Relaxed structures from a DFT study of SiH2(NEt2)2 adsorbed on amorphous SiO2 with 4.1 Si-CH3 per nm²

They can include metastable forms and reference structures, such as a clean host or a free molecule. Learned potentials proposed many of the starting structures, and made any amorphous part.

A slab (C14H46N2O54Si30), relaxed in r2SCAN+rVV10 with the first 34 atoms held:
146
Lattice="12.0481 0 0 -0.1842 12.0409 0 0 0 35" pbc="T T F"
H 6.495 8.504 5
H 1.397 2.37 5.221
H 5.891 4.253 5.189
H 11.44 11.547 5.236
O 0.269 11.591 5.618
O 0.771 2.226 5.933
O 8.161 3.645 6.092
H 10.633 4.226 6.212
Si 6.606 3.958 6.436
Si 6.571 8.685 6.449
Si 0.771 0.764 6.654
O 7.192 10.182 6.744
H 2.94 4.14 6.884
Si 9.444 3.98 7.027
O 5.941 2.668 7.147
O 7.549 7.546 7.092
O 5.076 8.57 7.086
O 2.237 0.405 7.21
O 6.488 5.182 7.481
O 9.145 0.083 7.704
O 11.695 0.874 7.784
O 9.067 5.368 7.81
O 3.884 10.753 7.875
O 9.703 2.679 7.951
Si 7.654 6.183 7.968
Si 7.948 10.878 8
Si 3.326 0.06 8.346
Si 10.2 1.178 8.301
Si 4.285 9.267 8.312
O 8.806 9.659 8.647
O 2.967 8.441 8.835
O 6.863 11.426 9.101
O 5.329 9.28 9.562
O 2.308 11.819 9.685
Si 2.996 4.306 8.335
O 2.989 5.899 8.483
O 4.469 1.165 8.659
Si 5.356 2.519 8.667
O 4.364 3.744 8.985
O 1.775 3.631 9.166
O 7.322 6.461 9.523
Si 2.848 7.032 9.596
O 6.508 2.626 9.822
O 10.326 1.078 9.901
Si 9.224 9.484 10.204
O 1.418 6.825 10.336
O 10.705 10.041 10.438
O 11.7 3.263 10.569
O 4.143 7.032 10.587
Si 1.268 3.34 10.68
O 9.039 7.973 10.716
Si 7.105 11.453 10.711
O 9.015 3.135 10.824
Si 10.436 2.324 10.933
Si 4.979 8.401 10.917
Si 7.567 2.406 11.033
Si 7.698 7.089 10.959
Si 2.026 0.325 11.129
O 7.917 0.839 11.064
O 8.209 10.359 11.094
O 1.975 1.961 11.212
O 0.336 11.867 11.34
O 6.421 7.964 11.515
O 1.627 4.6 11.675
Si 11.471 10.61 11.74
O 5.887 11.213 11.746
Si 1.152 6.165 11.8
O 3.967 9.256 11.847
O 8.047 5.978 12.055
O 0.372 9.371 12.164
O 2.787 11.671 12.255
O 10.747 1.765 12.404
O 11.696 6.229 12.418
O 7.06 2.715 12.55
O 1.941 7.194 12.803
Si 3.382 10.311 12.933
O 10.441 11.184 12.871
H 3.482 3.63 13.074
H 10.4 4.321 13.146
H 8.92 3.451 13.269
Si 1.165 8.555 13.317
Si 6.003 11.179 13.406
Si 10.339 0.645 13.505
Si 8.558 5.836 13.606
C 9.482 4.244 13.728
H 7.094 9.05 13.728
H 8.314 10.312 13.707
O 8.771 0.938 13.826
O 6.229 0.66 13.933
Si 7.376 1.793 13.899
O 2.274 9.577 13.867
O 4.566 10.666 13.946
H 4.625 2.67 14.003
Si 11.292 6.681 13.974
O 9.697 6.978 13.969
C 3.777 3.349 14.086
C 7.313 10.068 14.05
H 2.33 1.772 14.283
O 0.03 8.074 14.358
H 6.321 5.34 14.459
H 4.091 4.252 14.617
H 6.677 7.062 14.584
H 9.743 3.965 14.746
C 7.099 6.062 14.712
H 0.352 0.748 14.824
C 2.626 2.68 14.826
H 1.752 3.34 14.81
H 11.825 4.419 14.914
C 11.333 0.836 15.035
H 7.294 10.093 15.143
C 11.923 5.46 15.207
H 0.936 5.666 15.358
H 11.166 1.809 15.501
C 7.201 2.702 15.488
H 2.933 6.728 15.452
H 2.095 11.795 15.452
H 4.454 1.02 15.641
H 6.201 3.131 15.558
H 7.926 3.486 15.68
H 11.078 0.064 15.763
H 7.358 5.94 15.765
N 2.928 2.342 16.213
H 11.434 5.59 16.176
H 7.288 1.954 16.282
C 3.681 1.106 16.413
C 3.055 7.183 16.438
C 2.625 11.898 16.401
H 4.101 7.484 16.534
H 2.45 8.092 16.477
H 3.231 10.998 16.527
H 5.16 5.443 16.65
H 1.882 11.943 17.2
H 4.205 1.168 17.372
H 5.077 3.881 17.427
Si 2.492 3.396 17.489
H 1.045 3.744 17.467
N 3.285 4.919 17.458
C 4.741 4.92 17.518
H 1.56 6.051 17.502
C 2.639 6.218 17.545
H 2.83 6.69 18.519
H 2.835 2.608 18.708
H 6.403 5.418 18.807
C 5.315 5.518 18.797
H 5.082 6.58 18.885
H 4.915 5.009 19.676

A slab (C14H46N2O54Si30), relaxed in r2SCAN+rVV10 with the first 34 atoms held:
146
Lattice="12.0481 0 0 -0.1842 12.0409 0 0 0 35" pbc="T T F"
H 6.495 8.504 5
H 1.397 2.37 5.221
H 5.891 4.253 5.189
H 11.44 11.547 5.236
O 0.269 11.591 5.618
O 0.771 2.226 5.933
O 8.161 3.645 6.092
H 10.633 4.226 6.212
Si 6.606 3.958 6.436
Si 6.571 8.685 6.449
Si 0.771 0.764 6.654
O 7.192 10.182 6.744
H 2.94 4.14 6.884
Si 9.444 3.98 7.027
O 5.941 2.668 7.147
O 7.549 7.546 7.092
O 5.076 8.57 7.086
O 2.237 0.405 7.21
O 6.488 5.182 7.481
O 9.145 0.083 7.704
O 11.695 0.874 7.784
O 9.067 5.368 7.81
O 3.884 10.753 7.875
O 9.703 2.679 7.951
Si 7.654 6.183 7.968
Si 7.948 10.878 8
Si 3.326 0.06 8.346
Si 10.2 1.178 8.301
Si 4.285 9.267 8.312
O 8.806 9.659 8.647
O 2.967 8.441 8.835
O 6.863 11.426 9.101
O 5.329 9.28 9.562
O 2.308 11.819 9.685
Si 2.995 4.306 8.335
O 2.987 5.899 8.482
O 4.469 1.165 8.659
Si 5.356 2.519 8.667
O 4.363 3.744 8.986
O 1.774 3.63 9.167
O 7.322 6.46 9.523
Si 2.848 7.032 9.595
O 6.507 2.626 9.821
O 10.326 1.079 9.901
Si 9.223 9.483 10.204
O 1.418 6.824 10.336
O 10.704 10.04 10.44
O 11.699 3.263 10.571
O 4.144 7.03 10.585
Si 1.268 3.338 10.68
O 9.039 7.972 10.716
Si 7.104 11.451 10.711
O 9.013 3.135 10.828
Si 10.435 2.324 10.936
Si 4.979 8.399 10.916
Si 7.565 2.404 11.033
Si 7.697 7.089 10.96
Si 2.025 0.323 11.129
O 7.917 0.837 11.063
O 8.207 10.357 11.094
O 1.973 1.959 11.212
O 0.336 11.864 11.342
O 6.421 7.963 11.514
O 1.628 4.598 11.675
Si 11.47 10.608 11.742
O 5.886 11.212 11.746
Si 1.151 6.162 11.8
O 3.966 9.253 11.846
O 8.045 5.98 12.058
O 0.368 9.368 12.168
O 2.787 11.668 12.255
O 10.747 1.764 12.406
O 11.695 6.227 12.417
O 7.053 2.71 12.55
O 1.94 7.191 12.804
Si 3.381 10.307 12.933
O 10.44 11.184 12.873
H 3.479 3.552 13.054
H 10.391 4.318 13.152
H 8.906 3.455 13.272
Si 1.164 8.551 13.318
Si 6.002 11.173 13.406
Si 10.335 0.644 13.507
Si 8.555 5.84 13.61
C 9.471 4.245 13.733
H 7.098 9.046 13.713
H 8.315 10.312 13.711
O 8.766 0.937 13.823
O 6.227 0.652 13.937
Si 7.371 1.788 13.899
O 2.273 9.572 13.867
O 4.565 10.659 13.946
H 4.598 2.59 14.008
Si 11.291 6.678 13.974
O 9.698 6.977 13.97
C 7.312 10.061 14.047
C 3.758 3.28 14.072
H 2.289 1.724 14.264
O 0.032 8.069 14.362
H 6.313 5.356 14.463
H 4.075 4.186 14.597
H 6.682 7.075 14.596
C 7.097 6.072 14.717
H 0.339 0.741 14.846
C 2.59 2.631 14.805
H 1.725 3.303 14.775
H 9.73 3.964 14.751
H 11.811 4.412 14.913
C 11.318 0.836 15.043
H 7.288 10.075 15.14
C 11.921 5.453 15.203
H 0.938 5.649 15.345
H 2.938 6.7 15.449
H 2.042 11.75 15.444
H 11.151 1.811 15.505
C 7.19 2.699 15.486
H 6.191 3.132 15.547
H 4.403 0.973 15.643
H 7.916 3.48 15.683
H 11.05 0.067 15.772
H 7.357 5.943 15.77
N 2.872 2.297 16.197
H 11.441 5.588 16.175
H 7.267 1.951 16.281
C 3.624 1.062 16.408
C 3.065 7.148 16.44
C 2.568 11.854 16.394
H 4.114 7.434 16.537
H 2.471 8.063 16.484
H 3.173 10.954 16.522
H 5.142 5.376 16.643
H 1.823 11.899 17.191
H 4.138 1.128 17.372
H 0.998 3.731 17.432
H 5.029 3.8 17.388
N 3.258 4.87 17.437
Si 2.439 3.359 17.466
C 4.713 4.843 17.501
H 1.553 6.033 17.497
C 2.635 6.179 17.539
H 2.837 6.64 18.517
H 2.758 2.569 18.69
H 6.38 5.285 18.805
C 5.294 5.404 18.794
H 5.08 6.468 18.904
H 4.882 4.883 19.659

A slab (C14H46N2O54Si30), relaxed in r2SCAN+rVV10 with the first 34 atoms held:
146
Lattice="12.0481 0 0 -0.1842 12.0409 0 0 0 35" pbc="T T F"
H 6.495 8.504 5
H 1.397 2.37 5.221
H 5.891 4.253 5.189
H 11.44 11.547 5.236
O 0.269 11.591 5.618
O 0.771 2.226 5.933
O 8.161 3.645 6.092
H 10.633 4.226 6.212
Si 6.606 3.958 6.436
Si 6.571 8.685 6.449
Si 0.771 0.764 6.654
O 7.192 10.182 6.744
H 2.94 4.14 6.884
Si 9.444 3.98 7.027
O 5.941 2.668 7.147
O 7.549 7.546 7.092
O 5.076 8.57 7.086
O 2.237 0.405 7.21
O 6.488 5.182 7.481
O 9.145 0.083 7.704
O 11.695 0.874 7.784
O 9.067 5.368 7.81
O 3.884 10.753 7.875
O 9.703 2.679 7.951
Si 7.654 6.183 7.968
Si 7.948 10.878 8
Si 3.326 0.06 8.346
Si 10.2 1.178 8.301
Si 4.285 9.267 8.312
O 8.806 9.659 8.647
O 2.967 8.441 8.835
O 6.863 11.426 9.101
O 5.329 9.28 9.562
O 2.308 11.819 9.685
Si 2.991 4.302 8.335
O 2.971 5.896 8.488
O 4.469 1.166 8.659
Si 5.355 2.521 8.666
O 4.363 3.747 8.985
O 1.773 3.615 9.162
O 7.33 6.454 9.529
Si 2.839 7.033 9.597
O 6.516 2.632 9.809
O 10.335 1.086 9.903
Si 9.229 9.483 10.201
O 1.409 6.833 10.343
O 10.714 10.035 10.426
O 11.711 3.264 10.592
O 4.141 7.027 10.583
Si 1.281 3.337 10.684
O 9.04 7.974 10.717
Si 7.111 11.454 10.707
O 9.023 3.139 10.833
Si 10.444 2.325 10.947
Si 4.975 8.397 10.913
Si 7.573 2.409 11.021
Si 7.699 7.091 10.965
Si 2.034 0.324 11.133
O 7.922 0.842 11.053
O 8.215 10.361 11.091
O 1.984 1.958 11.215
O 0.347 11.858 11.356
O 6.417 7.963 11.513
O 1.657 4.606 11.658
Si 11.466 10.607 11.736
O 5.891 11.212 11.738
Si 1.171 6.165 11.811
O 3.958 9.252 11.835
O 8.045 6 12.085
O 0.349 9.364 12.185
O 2.809 11.676 12.251
O 10.744 1.765 12.423
O 7.044 2.719 12.529
O 11.735 6.194 12.476
H 4.308 4.593 12.635
O 1.963 7.214 12.793
O 10.409 11.184 12.839
Si 3.391 10.311 12.927
H 3.892 2.999 13.291
H 8.861 3.511 13.296
H 10.379 4.318 13.253
Si 1.175 8.561 13.322
Si 6.009 11.182 13.396
Si 10.301 0.631 13.497
C 4.232 4.005 13.555
Si 8.565 5.895 13.638
H 7.136 9.079 13.675
H 8.338 10.354 13.71
O 8.734 0.949 13.8
C 9.434 4.273 13.795
O 6.195 0.665 13.919
Si 7.337 1.801 13.881
O 2.276 9.595 13.867
O 4.588 10.63 13.936
H 5.232 3.915 13.976
Si 11.317 6.679 14.02
O 9.731 7.016 13.964
C 7.336 10.089 14.035
H 2.279 4.67 14.117
O 0.077 8.061 14.391
H 6.283 5.604 14.534
C 3.281 4.647 14.551
H 3.557 5.695 14.718
H 6.825 7.272 14.661
H 1.505 2.507 14.792
H 9.638 3.97 14.821
C 7.141 6.233 14.768
H 0.237 0.481 14.942
H 11.914 4.441 14.948
C 11.227 0.712 15.078
H 7.302 10.078 15.127
C 11.852 5.466 15.309
H 4.051 1.133 15.382
C 7.16 2.72 15.467
H 7.492 3.752 15.462
H 11.151 1.693 15.551
H 0.792 5.754 15.673
H 6.106 2.699 15.751
N 3.238 3.951 15.837
H 7.412 6.082 15.816
H 10.624 12.012 15.763
H 3.118 11.676 15.89
H 7.719 2.184 16.238
Si 2.058 2.751 16.157
H 11.177 5.479 16.167
C 3.719 0.578 16.265
H 5.075 4.726 16.472
H 5.517 11.826 16.55
H 3.353 6.553 16.792
N 2.69 1.368 16.935
C 4.082 4.506 16.884
C 4.926 0.275 17.142
H 0.949 3.171 17.067
H 0.555 11.472 17.234
C 3.509 5.764 17.532
H 5.342 1.193 17.564
H 4.231 3.735 17.648
H 2.085 10.718 17.682
H 2.548 5.548 18.002
C 1.343 11.457 17.989
H 4.486 11.651 17.969
C 2.142 0.801 18.159
H 4.185 6.154 18.296
H 1.381 1.491 18.532
H 2.921 0.754 18.933
H 0.911 11.118 18.932

A slab (C14H46N2O54Si30), relaxed in r2SCAN+rVV10 with the first 34 atoms held:
146
Lattice="12.0481 0 0 -0.1842 12.0409 0 0 0 35" pbc="T T F"
H 6.495 8.504 5
H 1.397 2.37 5.221
H 5.891 4.253 5.189
H 11.44 11.547 5.236
O 0.269 11.591 5.618
O 0.771 2.226 5.933
O 8.161 3.645 6.092
H 10.633 4.226 6.212
Si 6.606 3.958 6.436
Si 6.571 8.685 6.449
Si 0.771 0.764 6.654
O 7.192 10.182 6.744
H 2.94 4.14 6.884
Si 9.444 3.98 7.027
O 5.941 2.668 7.147
O 7.549 7.546 7.092
O 5.076 8.57 7.086
O 2.237 0.405 7.21
O 6.488 5.182 7.481
O 9.145 0.083 7.704
O 11.695 0.874 7.784
O 9.067 5.368 7.81
O 3.884 10.753 7.875
O 9.703 2.679 7.951
Si 7.654 6.183 7.968
Si 7.948 10.878 8
Si 3.326 0.06 8.346
Si 10.2 1.178 8.301
Si 4.285 9.267 8.312
O 8.806 9.659 8.647
O 2.967 8.441 8.835
O 6.863 11.426 9.101
O 5.329 9.28 9.562
O 2.308 11.819 9.685
Si 2.998 4.303 8.334
O 2.994 5.897 8.479
O 4.47 1.164 8.66
Si 5.359 2.517 8.669
O 4.365 3.741 8.988
O 1.775 3.627 9.163
O 7.326 6.452 9.529
Si 2.848 7.031 9.59
O 6.513 2.626 9.821
O 10.333 1.075 9.901
Si 9.224 9.475 10.202
O 1.419 6.818 10.329
O 10.711 10.025 10.426
O 11.706 3.254 10.581
O 4.144 7.036 10.58
Si 1.274 3.336 10.678
O 9.036 7.965 10.718
Si 7.109 11.449 10.711
O 9.025 3.13 10.829
Si 10.443 2.313 10.943
Si 4.979 8.404 10.917
Si 7.576 2.4 11.029
Si 7.694 7.084 10.969
Si 2.026 0.323 11.129
O 7.926 0.834 11.053
O 8.211 10.352 11.092
O 1.98 1.958 11.211
O 0.339 11.857 11.344
O 6.418 7.964 11.515
O 1.636 4.596 11.668
Si 11.471 10.597 11.729
Si 1.17 6.162 11.799
O 5.893 11.215 11.752
O 3.97 9.256 11.85
O 8.025 5.989 12.089
O 0.37 9.36 12.164
O 2.796 11.673 12.248
O 10.752 1.747 12.415
H 4.26 5.382 12.363
O 11.727 6.218 12.437
O 7.069 2.705 12.545
H 4.074 3.654 12.636
O 1.967 7.207 12.784
O 10.426 11.163 12.847
Si 3.387 10.317 12.932
H 10.399 4.343 13.113
C 4.413 4.586 13.093
H 8.92 3.475 13.277
H 5.483 4.496 13.272
Si 1.179 8.556 13.312
Si 6.004 11.184 13.414
Si 10.32 0.614 13.496
Si 8.578 5.863 13.63
C 9.498 4.264 13.724
H 8.308 10.286 13.693
O 8.756 0.92 13.807
H 7.064 9.047 13.765
O 6.222 0.664 13.942
Si 7.373 1.791 13.901
O 9.733 7.003 13.947
O 2.276 9.589 13.867
O 4.566 10.67 13.95
H 1.966 2.654 14.037
Si 11.318 6.676 13.99
C 7.309 10.069 14.06
H 2.578 4.899 14.162
H 4.437 2.31 14.345
C 3.658 4.902 14.374
O 0.072 8.06 14.372
H 6.709 7.103 14.598
H 2.364 1.071 14.704
H 9.792 3.976 14.73
H 3.903 5.919 14.696
H -0.015 4.439 14.847
C 7.219 6.167 14.838
H 0.26 0.468 14.931
C 2.38 2.144 14.911
H 6.463 5.386 14.884
C 11.261 0.734 15.066
C 3.81 2.582 15.196
C 11.898 5.444 15.246
H 7.31 10.117 15.152
H 11.214 1.74 15.487
C 7.23 2.719 15.479
H 6.288 3.273 15.515
N 3.976 4.004 15.487
H 4.3 7.927 15.507
H 0.813 5.781 15.634
H 8.042 3.405 15.698
H 10.834 0.041 15.794
H 1.728 2.342 15.765
H 7.65 6.278 15.835
H 4.197 2.017 16.049
H 11.215 5.383 16.097
H 7.195 1.967 16.273
C 4.498 8.286 16.519
H 5.578 8.414 16.624
H 4.036 9.27 16.616
Si 3.672 4.581 17.087
H 2.239 4.941 17.302
H 2.864 7.219 17.421
N 4.535 5.99 17.519
C 3.944 7.322 17.563
H 6.358 4.986 17.653
H 6.487 6.726 17.737
H 4.061 3.439 17.959
C 5.88 5.878 18.073
H 4.077 7.757 18.563
C 5.903 5.8 19.596
H 5.362 4.917 19.941
H 6.93 5.742 19.966
H 5.438 6.679 20.044

A slab (C6H24O54Si29), relaxed in r2SCAN+rVV10 with the first 34 atoms held:
113
Lattice="12.0481 0 0 -0.1842 12.0409 0 0 0 28" pbc="T T F"
H 6.495 8.504 5
H 1.397 2.37 5.221
H 5.891 4.253 5.189
H 11.44 11.547 5.236
O 0.269 11.591 5.618
O 0.771 2.226 5.933
O 8.161 3.645 6.092
H 10.633 4.226 6.212
Si 6.606 3.958 6.436
Si 6.571 8.685 6.449
Si 0.771 0.764 6.654
O 7.192 10.182 6.744
H 2.94 4.14 6.884
Si 9.444 3.98 7.027
O 5.941 2.668 7.147
O 7.549 7.546 7.092
O 5.076 8.57 7.086
O 2.237 0.405 7.21
O 6.488 5.182 7.481
O 9.145 0.083 7.704
O 11.695 0.874 7.784
O 9.067 5.368 7.81
O 3.884 10.753 7.875
O 9.703 2.679 7.951
Si 7.654 6.183 7.968
Si 7.948 10.878 8
Si 3.326 0.06 8.346
Si 10.2 1.178 8.301
Si 4.285 9.267 8.312
O 8.806 9.659 8.647
O 2.967 8.441 8.835
O 6.863 11.426 9.101
O 5.329 9.28 9.562
O 2.308 11.819 9.685
Si 2.997 4.306 8.335
O 2.989 5.9 8.479
O 4.468 1.165 8.658
Si 5.356 2.518 8.666
O 4.367 3.745 8.985
O 1.78 3.63 9.172
O 7.331 6.455 9.527
Si 2.849 7.031 9.594
O 6.513 2.622 9.813
O 10.333 1.086 9.901
Si 9.224 9.486 10.204
O 1.421 6.817 10.338
O 10.703 10.049 10.439
O 11.709 3.271 10.582
O 4.147 7.028 10.581
Si 1.28 3.34 10.688
O 9.044 7.974 10.716
Si 7.104 11.454 10.711
O 9.016 3.141 10.82
Si 10.44 2.334 10.932
Si 4.982 8.397 10.916
Si 7.571 2.406 11.025
Si 7.706 7.088 10.963
Si 2.027 0.32 11.131
O 7.922 0.839 11.066
O 8.204 10.355 11.093
O 1.976 1.955 11.215
O 0.34 11.86 11.357
O 6.424 7.959 11.512
O 1.653 4.596 11.683
Si 11.458 10.613 11.749
O 5.884 11.217 11.743
Si 1.169 6.158 11.806
O 3.969 9.248 11.848
O 8.065 5.991 12.072
O 0.336 9.364 12.193
O 2.796 11.664 12.247
O 10.735 1.774 12.406
O 11.718 6.208 12.44
O 7.051 2.722 12.536
O 1.951 7.203 12.798
Si 3.384 10.306 12.931
O 10.415 11.197 12.864
H 10.396 4.317 13.173
H 8.917 3.45 13.292
Si 1.164 8.553 13.325
Si 5.998 11.185 13.404
Si 10.32 0.656 13.504
Si 8.569 5.844 13.625
H 7.117 9.07 13.694
H 8.32 10.347 13.709
O 8.76 0.971 13.85
C 9.476 4.243 13.753
O 6.211 0.666 13.928
Si 7.347 1.806 13.892
O 2.269 9.583 13.865
O 4.569 10.654 13.945
Si 11.322 6.653 14
O 9.729 6.959 14
C 7.319 10.084 14.04
O 0.06 8.045 14.387
H 6.3 5.427 14.459
H 6.732 7.129 14.596
C 7.108 6.111 14.722
H 0.358 0.722 14.78
H 9.736 3.964 14.773
H -0.055 4.395 14.836
C 11.345 0.828 15.018
H 7.291 10.086 15.133
C 11.956 5.412 15.223
H 11.197 1.802 15.489
C 7.12 2.745 15.456
H 6.101 3.136 15.49
H 0.921 5.707 15.501
H 7.808 3.563 15.636
H 11.091 0.056 15.747
H 7.349 5.976 15.778
H 11.357 5.41 16.136
H 7.217 2.026 16.274

The free adsorbate (C8H22N2Si), relaxed in r2SCAN+rVV10:
33
C8H22N2Si
Si -0.831 -0.428 0.975
H -2.289 -0.13 1.045
H -0.398 -1.217 2.164
C -0.899 -3.88 -0.317
C 0.146 -2.775 -0.206
N -0.402 -1.434 -0.34
C -0.676 -0.993 -1.703
C 0.557 -0.46 -2.424
H -1.632 -3.79 0.485
H -1.433 -3.83 -1.268
H -0.432 -4.866 -0.249
H 0.644 -2.849 0.764
H 0.926 -2.926 -0.964
H -1.118 -1.817 -2.277
H -1.438 -0.207 -1.67
H 1.35 -1.209 -2.456
H 0.943 0.421 -1.909
H 0.317 -0.182 -3.453
C -0.731 3.202 -0.355
C -0.851 2.377 0.923
N -0.111 1.125 0.878
C 1.342 1.228 0.89
C 1.92 1.697 2.221
H -1.081 2.628 -1.215
H 0.299 3.505 -0.548
H -1.331 4.111 -0.279
H -0.532 2.984 1.78
H -1.902 2.136 1.097
H 1.748 0.241 0.644
H 1.682 1.894 0.086
H 1.584 2.703 2.474
H 1.615 1.026 3.027
H 3.011 1.714 2.18
